Relaxed structures: Ia-3 Gd2O3(110) on F-43m SiC(110)

1 cell of Gd2O3(110) on 6 of SiC(110), with [1-1-1] along [1-1-4]; the film is strained by −0.6% and −0.6% in the plane and +0.5% along its normal. The learned potential PET-MAD placed the film on the substrate, for up to three pairs of terminations. DFT then relaxed up to 6 Å on each side of the interface, with the rest of the substrate held and the rest of the film rigid, and the same atoms of each slab alone.

The interface (72 C, 40 Gd, 60 O and 72 Si atoms), relaxed in r2SCAN+rVV10:
244
Lattice="3.0762 8.7007 0 -9.2285 0 0 0 0 50.4" pbc="T T F"
C -6.155 1.129 7.251
C -3.079 1.129 7.251
C -0.002 1.129 7.251
C -6.155 5.479 7.251
C -3.079 5.479 7.251
C -0.002 5.479 7.251
Si -7.694 1.952 7.488
Si -4.618 1.952 7.488
Si -1.542 1.952 7.488
Si -4.618 6.303 7.488
Si -1.542 6.303 7.488
Si 1.534 6.303 7.488
Si -6.154 0.003 8.72
Si -3.077 0.003 8.72
Si -0.001 0.003 8.72
Si -6.154 4.353 8.72
Si -3.077 4.353 8.72
Si -0.001 4.353 8.72
C -7.692 3.291 8.758
C -4.616 3.291 8.758
C -1.54 3.291 8.758
C -4.616 7.641 8.758
C -1.54 7.641 8.758
C 1.536 7.641 8.758
C -6.154 1.085 10.302
C -3.078 1.085 10.302
C -0.002 1.085 10.302
Si -7.692 2.173 10.328
Si -4.616 2.173 10.328
Si -1.539 2.173 10.328
C -6.154 5.435 10.302
C -3.078 5.435 10.302
C -0.002 5.435 10.302
Si -4.616 6.523 10.328
Si -1.539 6.523 10.328
Si 1.537 6.523 10.328
Si -6.153 0.003 11.843
Si -3.077 0.003 11.843
Si -0.001 0.003 11.843
C -7.692 3.267 11.847
C -4.616 3.267 11.847
C -1.54 3.267 11.847
Si -6.153 4.353 11.843
Si -3.077 4.353 11.843
Si -0.001 4.353 11.843
C -4.616 7.617 11.847
C -1.54 7.617 11.847
C 1.536 7.617 11.847
C -6.152 1.088 13.382
C -3.076 1.088 13.382
C 0 1.088 13.382
Si -7.69 2.175 13.382
Si -4.614 2.175 13.382
Si -1.538 2.175 13.382
C -6.152 5.438 13.382
C -3.076 5.438 13.382
C 0 5.438 13.382
Si -4.614 6.526 13.382
Si -1.538 6.526 13.382
Si 1.538 6.526 13.382
Si -6.152 0 14.92
Si -3.076 0 14.92
Si 0 0 14.92
C -7.69 3.263 14.92
C -4.614 3.263 14.92
C -1.538 3.263 14.92
Si -6.152 4.35 14.92
Si -3.076 4.35 14.92
Si 0 4.35 14.92
C -4.614 7.613 14.92
C -1.538 7.613 14.92
C 1.538 7.613 14.92
C -6.152 1.088 16.458
C -3.076 1.088 16.458
C 0 1.088 16.458
Si -7.69 2.175 16.458
Si -4.614 2.175 16.458
Si -1.538 2.175 16.458
C -6.152 5.438 16.458
C -3.076 5.438 16.458
C 0 5.438 16.458
Si -4.614 6.526 16.458
Si -1.538 6.526 16.458
Si 1.538 6.526 16.458
Si -6.152 0 17.996
Si -3.076 0 17.996
Si 0 0 17.996
C -7.69 3.263 17.996
C -4.614 3.263 17.996
C -1.538 3.263 17.996
Si -6.152 4.35 17.996
Si -3.076 4.35 17.996
Si 0 4.35 17.996
C -4.614 7.613 17.996
C -1.538 7.613 17.996
C 1.538 7.613 17.996
C -6.156 1.103 19.506
Si -7.703 2.179 19.518
Si -4.601 2.171 19.536
C -6.15 5.443 19.54
C -3.077 5.433 19.549
C -0.001 5.438 19.533
Si -4.611 6.529 19.543
Si -1.535 6.523 19.515
C -3.07 1.08 19.566
C -0.002 1.083 19.55
Si -1.537 2.181 19.559
Si 1.532 6.535 19.551
Si -6.149 0.002 20.995
C -7.704 3.265 21.039
Si -6.142 4.322 21.037
C -1.544 7.614 21.026
Si -0.016 0.009 21.113
C -4.6 3.229 21.085
C -1.538 3.251 21.111
Si -3.079 4.333 21.098
Si -0.007 4.359 21.08
C -4.616 7.618 21.092
C 1.546 7.603 21.102
Si 0.011 8.693 21.13
C -6.171 1.164 22.524
Si -1.573 6.489 22.537
Si -7.763 2.171 22.578
C -3.095 5.418 22.65
C -0.001 5.494 22.602
Si -4.588 6.526 22.649
C -0.023 1.083 22.679
Si -4.558 2.146 22.679
Si -1.541 2.21 22.736
C -6.13 5.444 22.65
Si 1.56 6.545 22.687
C -3.048 1.042 22.775
Si -6.163 3.943 23.722
Si -3.119 8.525 23.69
C -1.632 7.607 23.95
C -7.764 3.301 24.005
Si -0.039 4.446 24.133
C -4.596 3.248 24.192
C -1.535 3.338 24.226
Si -3.079 4.322 24.233
C 1.645 7.548 24.245
C -4.581 7.657 24.237
Si -0.013 8.363 24.223
Si -6.143 8.698 24.257
O 0.241 5.212 25.617
O 0.007 0.881 25.707
O -3.277 5.221 25.736
Gd -5.603 5.729 25.789
O -0.328 8.582 25.905
Gd -2.22 1.786 26.244
Gd -2.362 7.363 26.175
Gd 0.959 3.099 26.333
O -6.329 4.019 26.914
O -0.954 3.193 27.253
Gd 0.781 6.889 27.457
O -6.379 0.099 27.555
O -6.071 6.734 27.605
O -3.541 2.595 27.876
Gd -8.67 0.217 27.981
O -1.411 6.613 28.025
Gd -2.403 4.508 28.063
O -1.725 0.245 28.164
Gd -5.703 2.291 28.245
O -7.957 2.228 28.438
O 1.092 5.874 29.56
Gd -2.696 7.696 29.634
Gd -2.663 1.535 29.842
O -1.484 3.447 29.849
O -3.551 5.526 29.764
Gd -5.815 5.904 29.804
O -4.872 1.024 30.017
O -6.091 3.706 30.024
O -4.912 8.074 29.98
Gd 0.765 3.609 30.097
O -1.829 0.192 31.447
Gd -2.321 4.694 31.527
O -1.72 6.956 31.542
O -7.862 2.059 31.673
Gd -5.588 2.372 31.766
Gd 0.565 6.723 31.767
O -3.313 2.689 31.862
Gd -8.855 0.052 32.006
O -6.379 6.492 31.991
O -0.117 4.555 32.087
Gd -2.71 1.139 33.43
O -6.277 3.733 33.505
O -3.19 5.361 33.521
O -5.057 1.065 33.596
Gd 0.749 3.178 33.668
Gd -2.319 7.526 33.674
O -4.54 7.947 33.749
O -0.494 1.272 33.835
O 0.03 7.607 33.823
Gd -5.397 5.779 33.913
O -3.043 2.319 35.344
Gd -5.392 2.515 35.331
O -0.245 4.449 35.256
O -6.643 6.866 35.49
Gd -8.664 0.199 35.575
Gd -2.512 4.545 35.575
O -7.608 2.232 35.661
Gd 0.367 6.578 35.818
O -1.982 6.774 35.809
O -4.779 4.645 35.894
Gd 0.374 3.316 37.237
O -5.052 1.488 37.328
O -4.53 7.827 37.316
O -0.482 1.149 37.401
Gd -2.703 1.569 37.478
Gd -5.774 5.919 37.482
O -1.833 3.735 37.63
O 1.254 5.362 37.645
O 0.034 8.028 37.554
Gd -2.312 7.959 37.72
O -4.894 4.555 39.007
Gd -8.454 0.349 39.099
O -7.85 2.608 39.096
Gd -5.586 2.373 39.319
O -1.705 6.403 39.263
Gd 0.564 6.734 39.324
O -6.393 7.062 39.404
Gd -2.725 4.41 39.542
O -3.321 2.152 39.588
O -6.238 0.198 39.665
O -0.145 1.062 41.025
Gd -5.812 5.543 40.979
O 1.117 5.425 41.08
O -0.102 8.101 41.07
Gd 0.744 3.22 41.219
O -6.144 3.292 41.314
O -1.495 3.614 41.322
Gd -2.285 7.528 41.301
O -3.568 5.638 41.379
Gd -2.384 1.459 41.599
O -6.383 0.18 42.697
O -6.141 6.774 42.734
Gd 0.807 6.96 42.761
Gd -8.723 0.238 42.934
Gd -2.539 4.584 42.91
O -3.702 2.692 43.027
Gd -5.878 2.178 43.112
O -1.275 6.313 43.077
O -8.042 2.425 43.242
O -1.643 0.271 43.303

The strained slab of Ia-3 Gd2O3(110) alone (40 Gd and 60 O atoms), relaxed in r2SCAN+rVV10:
100
Lattice="3.0762 8.7007 0 -9.2285 0 0 0 0 30.24" pbc="T T F"
O 0.01 1.017 6.373
Gd -5.779 5.402 6.395
O -0.245 8.242 6.4
O 1.231 5.385 6.461
Gd 0.799 3.149 6.614
O -3.585 5.765 6.612
Gd -2.277 7.539 6.642
O -6.067 3.337 6.727
Gd -2.168 1.397 6.815
O -1.327 3.507 6.795
O -6.337 0.129 8.044
Gd 0.765 6.851 8.033
O -6.087 6.636 8.163
O -3.525 2.481 8.323
Gd -2.538 4.524 8.291
Gd -8.616 0.186 8.359
O -1.472 6.602 8.435
O -1.642 0.3 8.685
Gd -5.723 2.247 8.655
O -8.087 2.41 8.664
O -1.453 3.483 10.133
O 1.088 5.853 10.112
Gd -2.686 7.662 10.086
O -3.55 5.503 10.226
Gd -2.668 1.583 10.306
Gd -5.773 5.922 10.308
O -6.098 3.693 10.382
O -4.868 8.103 10.448
O -4.876 1.012 10.478
Gd 0.762 3.625 10.538
O -1.811 0.202 11.879
Gd -2.303 4.704 11.96
O -1.702 6.966 11.975
O -7.844 2.069 12.105
Gd -5.571 2.382 12.199
Gd 0.582 6.733 12.2
O -3.296 2.698 12.294
Gd -8.837 0.062 12.438
O -6.361 6.501 12.424
O -0.099 4.565 12.52
Gd -2.693 1.148 13.863
O -6.26 3.742 13.938
O -5.039 1.075 14.029
O -3.173 5.37 13.953
Gd 0.767 3.187 14.101
Gd -2.301 7.536 14.106
O -4.523 7.956 14.181
O -0.477 1.282 14.267
Gd -5.379 5.788 14.346
O 0.048 7.617 14.256
O -0.227 4.458 15.688
O -3.025 2.328 15.776
Gd -5.374 2.525 15.764
O -6.625 6.875 15.922
Gd -8.647 0.208 16.007
Gd -2.494 4.555 16.007
O -7.59 2.241 16.093
O -1.964 6.783 16.241
O -4.761 4.655 16.327
Gd 0.385 6.587 16.251
Gd 0.391 3.326 17.67
O -4.512 7.836 17.749
O -0.465 1.158 17.834
O -5.034 1.497 17.761
Gd -2.685 1.578 17.911
Gd -5.756 5.928 17.914
O 0.052 8.037 17.986
O -1.815 3.744 18.063
O 1.272 5.372 18.078
Gd -2.294 7.968 18.153
O -4.876 4.564 19.439
Gd -8.436 0.359 19.531
O -7.832 2.617 19.529
O -1.688 6.413 19.695
Gd -5.568 2.382 19.751
Gd 0.582 6.743 19.756
O -6.375 7.072 19.837
O -3.304 2.162 20.021
Gd -2.708 4.42 19.975
O -6.221 0.207 20.098
Gd -5.795 5.553 21.412
O -0.128 1.071 21.458
O 1.135 5.434 21.512
O -0.084 8.111 21.502
Gd 0.761 3.23 21.652
O -6.127 3.302 21.746
Gd -2.267 7.538 21.733
O -1.477 3.623 21.755
O -3.55 5.647 21.811
Gd -2.366 1.468 22.032
O -6.365 0.189 23.13
O -6.123 6.784 23.166
Gd 0.824 6.97 23.194
Gd -2.521 4.594 23.343
Gd -8.705 0.248 23.366
Gd -5.86 2.187 23.545
O -3.684 2.701 23.459
O -1.257 6.322 23.51
O -1.625 0.281 23.735
O -8.024 2.435 23.675

The interface (72 C, 40 Gd, 60 O and 72 Si atoms), relaxed in r2SCAN+rVV10:
244
Lattice="3.0762 8.7007 0 -9.2285 0 0 0 0 50.4" pbc="T T F"
C -6.155 1.129 7.244
C -3.079 1.129 7.244
C -0.002 1.129 7.244
C -6.155 5.479 7.244
C -3.079 5.479 7.244
C -0.002 5.479 7.244
Si -7.694 1.952 7.481
Si -4.618 1.952 7.481
Si -1.542 1.952 7.481
Si -4.618 6.303 7.481
Si -1.542 6.303 7.481
Si 1.534 6.303 7.481
Si -6.154 0.003 8.713
Si -3.077 0.003 8.713
Si -0.001 0.003 8.713
Si -6.154 4.353 8.713
Si -3.077 4.353 8.713
Si -0.001 4.353 8.713
C -7.692 3.291 8.75
C -4.616 3.291 8.75
C -1.54 3.291 8.75
C -4.616 7.641 8.75
C -1.54 7.641 8.75
C 1.536 7.641 8.75
C -6.154 1.085 10.295
C -3.078 1.085 10.295
C -0.002 1.085 10.295
Si -7.692 2.173 10.321
Si -4.616 2.173 10.321
Si -1.539 2.173 10.321
C -6.154 5.435 10.295
C -3.078 5.435 10.295
C -0.002 5.435 10.295
Si -4.616 6.523 10.321
Si -1.539 6.523 10.321
Si 1.537 6.523 10.321
Si -6.153 0.003 11.835
Si -3.077 0.003 11.835
Si -0.001 0.003 11.835
C -7.692 3.267 11.839
C -4.616 3.267 11.839
C -1.54 3.267 11.839
Si -6.153 4.353 11.835
Si -3.077 4.353 11.835
Si -0.001 4.353 11.835
C -4.616 7.617 11.839
C -1.54 7.617 11.839
C 1.536 7.617 11.839
C -6.152 1.088 13.374
C -3.076 1.088 13.374
C 0 1.088 13.374
Si -7.69 2.175 13.374
Si -4.614 2.175 13.374
Si -1.538 2.175 13.374
C -6.152 5.438 13.374
C -3.076 5.438 13.374
C 0 5.438 13.374
Si -4.614 6.526 13.374
Si -1.538 6.526 13.374
Si 1.538 6.526 13.374
Si -6.152 0 14.912
Si -3.076 0 14.912
Si 0 0 14.912
C -7.69 3.263 14.912
C -4.614 3.263 14.912
C -1.538 3.263 14.912
Si -6.152 4.35 14.912
Si -3.076 4.35 14.912
Si 0 4.35 14.912
C -4.614 7.613 14.912
C -1.538 7.613 14.912
C 1.538 7.613 14.912
C -6.152 1.088 16.45
C -3.076 1.088 16.45
C 0 1.088 16.45
Si -7.69 2.175 16.45
Si -4.614 2.175 16.45
Si -1.538 2.175 16.45
C -6.152 5.438 16.45
C -3.076 5.438 16.45
C 0 5.438 16.45
Si -4.614 6.526 16.45
Si -1.538 6.526 16.45
Si 1.538 6.526 16.45
Si -6.152 0 17.988
Si -3.076 0 17.988
Si 0 0 17.988
C -7.69 3.263 17.988
C -4.614 3.263 17.988
C -1.538 3.263 17.988
Si -6.152 4.35 17.988
Si -3.076 4.35 17.988
Si 0 4.35 17.988
C -4.614 7.613 17.988
C -1.538 7.613 17.988
C 1.538 7.613 17.988
C -6.159 1.094 19.534
C -3.071 1.086 19.527
C -0.001 1.083 19.542
Si -7.7 2.177 19.536
Si -4.615 2.166 19.523
Si -1.53 2.174 19.526
C -6.149 5.437 19.522
C -3.078 5.442 19.526
C -0.003 5.447 19.524
Si -4.615 6.538 19.532
Si -1.543 6.537 19.536
Si 1.542 6.529 19.532
Si -6.152 4.319 21.027
Si -3.067 4.334 21.04
Si 0.007 8.677 21.045
Si -9.218 0.011 21.107
Si -6.173 0.021 21.088
C -4.602 3.232 21.07
C -1.534 3.247 21.061
C -7.707 3.257 21.078
Si -0.01 4.361 21.059
C -4.615 7.616 21.061
C -1.559 7.632 21.072
C 1.557 7.608 21.075
C -3.042 1.06 22.631
Si -4.604 2.109 22.624
Si -1.516 2.16 22.63
C -6.12 5.427 22.576
C -3.085 5.463 22.598
C -0.02 5.518 22.556
Si -4.613 6.541 22.621
Si 1.563 6.506 22.628
C -6.183 1.12 22.663
C -0.001 1.085 22.707
Si -7.722 2.207 22.693
Si -1.558 6.573 22.65
Si -6.119 4.074 23.806
Si -3.091 4.144 23.863
Si 0.057 8.365 23.869
C -1.531 3.343 24.046
C -7.742 3.428 24.147
Si -0.067 4.474 24.051
C -4.614 7.582 24.079
Si -3.14 8.637 24.148
C -4.586 3.192 24.171
C 1.582 7.503 24.201
C -1.558 7.689 24.17
Si -6.141 8.577 24.23
O -0.24 5.142 25.581
O -6.315 0.569 25.732
O 0.058 0.5 25.785
Gd -4.256 1.282 26.208
Gd -0.628 2.771 26.202
Gd -7.287 5.172 26.298
Gd -4.388 7.383 26.525
O -5.134 5.319 26.584
O -2.243 1.507 26.77
O -7.993 3.414 27.223
Gd 1.686 8.513 27.807
O -4.988 2.343 27.948
O -1.764 3.952 27.906
Gd -0.936 6.064 27.902
O -0.706 8.351 27.93
O 1.383 6.292 28.119
Gd -7.118 1.722 28.18
O -3.102 6.532 28.191
Gd -3.992 4.371 28.291
O -5.278 8.494 28.29
O -1.663 0.846 29.745
Gd -4.01 1.034 29.721
O -8.09 2.957 29.793
O -5.267 5.397 29.893
Gd -1.141 3.129 29.975
Gd -4.2 7.418 30.016
O -6.225 0.766 30.089
O -0.59 5.38 30.117
Gd 1.74 5.119 30.187
O -3.407 3.175 30.279
Gd -7.49 1.834 31.648
O -3.687 0.006 31.739
O -3.165 6.345 31.728
O -5.27 8.368 31.812
Gd -1.339 0.086 31.889
Gd -4.409 4.437 31.893
O -0.468 2.253 32.041
O 1.399 6.546 31.965
O -6.61 3.88 32.056
Gd -0.948 6.476 32.131
O -3.541 3.06 33.475
O -6.508 1.124 33.571
Gd -4.032 7.563 33.556
O -0.345 4.928 33.701
Gd -4.223 0.891 33.796
Gd -7.3 5.241 33.795
O -5.025 5.557 33.89
O -1.938 0.659 34.02
Gd -1.338 2.921 34.034
O -1.829 7.424 34.116
Gd -4.422 4.007 35.459
O 1.239 6.601 35.534
O -4.902 8.229 35.549
O -6.768 3.933 35.625
Gd -7.107 1.694 35.702
Gd -0.962 6.046 35.697
O -0.1 2.115 35.777
O -4.758 1.775 35.852
O -2.206 4.141 35.863
Gd 2.12 8.647 35.942
O -1.957 7.317 37.284
O -4.754 5.187 37.372
Gd -7.104 5.384 37.36
O -2.203 1.034 37.519
Gd -1.148 3.067 37.603
Gd -4.223 7.414 37.603
O -0.091 5.1 37.689
Gd -4.421 0.746 37.847
O -6.77 0.942 37.837
O -6.491 7.514 37.923
Gd -1.358 6.203 39.218
O -0.071 1.968 39.283
O -6.761 4.309 39.294
O -2.217 4.001 39.375
Gd -4.416 4.43 39.442
Gd -1.363 0.078 39.454
O -4.762 2.209 39.531
O -3.568 6.627 39.64
O -0.482 8.241 39.617
Gd -7.08 2.123 39.663
O -0.315 5.422 41.028
O 2.569 7.365 41.026
Gd -0.948 3.163 41.082
O -6.472 0.582 41.266
Gd -4.175 0.909 41.429
O -1.932 1.192 41.396
Gd -7.294 5.209 41.367
O -5.018 4.991 41.548
O -7.973 3.04 41.686
Gd -4.413 7.285 41.672
O -0.535 8.146 42.893
Gd 1.715 8.217 42.874
Gd -7.085 1.655 43.03
O -1.849 3.88 42.955
Gd -0.923 6.039 43.037
O -4.997 2.344 43.076
Gd -3.888 4.264 43.237
O -3.168 6.339 43.192
O -8.47 0.029 43.266
O 1.322 6.068 43.298

The strained slab of Ia-3 Gd2O3(110) alone (40 Gd and 60 O atoms), relaxed in r2SCAN+rVV10:
100
Lattice="3.0762 8.7007 0 -9.2285 0 0 0 0 30.24" pbc="T T F"
O -0.429 5.483 6.431
O 2.576 7.386 6.362
Gd -0.94 3.325 6.535
O -6.361 0.383 6.595
O -2.089 1.408 6.665
Gd 1.881 5.334 6.736
Gd -4.284 0.968 6.771
O -5.124 5.046 6.944
Gd -4.533 7.29 6.92
O 1.104 3.124 7.026
Gd 1.703 8.477 8.112
O -4.929 2.264 8.346
Gd -7.148 1.708 8.432
O -1.839 3.914 8.4
O -0.639 8.367 8.389
Gd -1.003 6.111 8.504
O -3.218 6.498 8.645
O -5.314 8.516 8.642
O 1.348 6.217 8.677
Gd -4.085 4.356 8.76
O -8.125 2.998 10.101
O -1.704 0.861 10.175
Gd -4.048 1.062 10.209
Gd -1.168 3.088 10.443
O -5.317 5.407 10.352
Gd -4.268 7.454 10.433
O -6.282 0.782 10.492
Gd 1.694 5.13 10.665
O -0.651 5.332 10.652
O -3.46 3.163 10.753
Gd -7.527 1.857 12.086
O -3.724 0.029 12.176
O -3.202 6.367 12.165
O -5.307 8.39 12.25
Gd -1.375 0.109 12.327
Gd -4.446 4.459 12.33
O 1.362 6.569 12.402
O -0.505 2.276 12.478
O -6.647 3.903 12.494
Gd -0.985 6.499 12.568
O -3.577 3.083 13.912
O -6.545 1.147 14.008
Gd -4.069 7.585 13.993
O -0.382 4.95 14.139
Gd -4.26 0.914 14.233
Gd -7.337 5.263 14.232
O -5.062 5.58 14.328
O -1.975 0.682 14.457
Gd -1.375 2.943 14.471
O -1.866 7.446 14.553
Gd -4.459 4.03 15.896
O 1.202 6.624 15.971
O -4.939 8.252 15.986
Gd -7.144 1.717 16.14
O -6.805 3.956 16.062
Gd -0.999 6.069 16.134
O -0.137 2.137 16.215
O -4.795 1.798 16.289
O -2.243 4.163 16.3
Gd 2.083 8.67 16.379
O -1.994 7.34 17.722
O -4.791 5.21 17.81
Gd -7.14 5.406 17.797
O -2.239 1.056 17.956
Gd -1.184 3.09 18.041
Gd -4.26 7.436 18.041
O -0.128 5.123 18.127
Gd -4.458 0.768 18.284
O -6.806 0.964 18.275
O -6.528 7.536 18.36
O -0.108 1.99 19.721
O -6.798 4.332 19.731
Gd -1.395 6.226 19.655
O -2.254 4.024 19.812
Gd -1.4 0.101 19.891
Gd -4.453 4.452 19.879
O -4.799 2.231 19.968
Gd -7.117 2.146 20.1
O -3.604 6.65 20.078
O -0.519 8.263 20.054
Gd -0.985 3.186 21.52
O -0.352 5.444 21.465
O 2.532 7.388 21.463
O -6.509 0.605 21.703
O -1.969 1.215 21.834
Gd -7.331 5.232 21.805
Gd -4.212 0.932 21.866
O -5.055 5.014 21.986
O -8.01 3.062 22.124
Gd -4.45 7.308 22.109
O -0.572 8.168 23.331
Gd 1.678 8.24 23.312
O -1.886 3.903 23.392
Gd -7.122 1.678 23.468
O -5.034 2.367 23.513
Gd -0.96 6.062 23.474
O -3.205 6.362 23.63
O -8.507 0.051 23.704
Gd -3.925 4.287 23.674
O 1.285 6.09 23.735
